Relaxed crystal structures

AlF3 (R32), relaxed in r2SCAN:
{"group": "R32", "cell": {"a": 4.648, "c": 25.5}, "sites": [["Al", "6c", 0, 0, 0.2917], ["Al", "6c", 0, 0, 0.125], ["F", "9d", 0.3796, 0, 0], ["F", "18f", 0.3301, 0.2925, 0.0827], ["F", "9e", 0.3627, 0, 0.5]]}

NaPF6 (R3), relaxed in r2SCAN:
{"group": "R3", "cell": {"a": 4.97, "c": 27.813}, "sites": [["Na", "3a", 0, 0, 0.125], ["Na", "3a", 0, 0, 0.2915], ["P", "3a", 0, 0, 0.7078], ["P", "3a", 0, 0, 0.8755], ["F", "9b", 0.2675, 0.0047, 0.6742], ["F", "9b", 0.263, 0.2678, 0.7414], ["F", "9b", 0.2654, -0.0002, 0.8419], ["F", "9b", 0.2652, 0.2654, 0.9091]]}
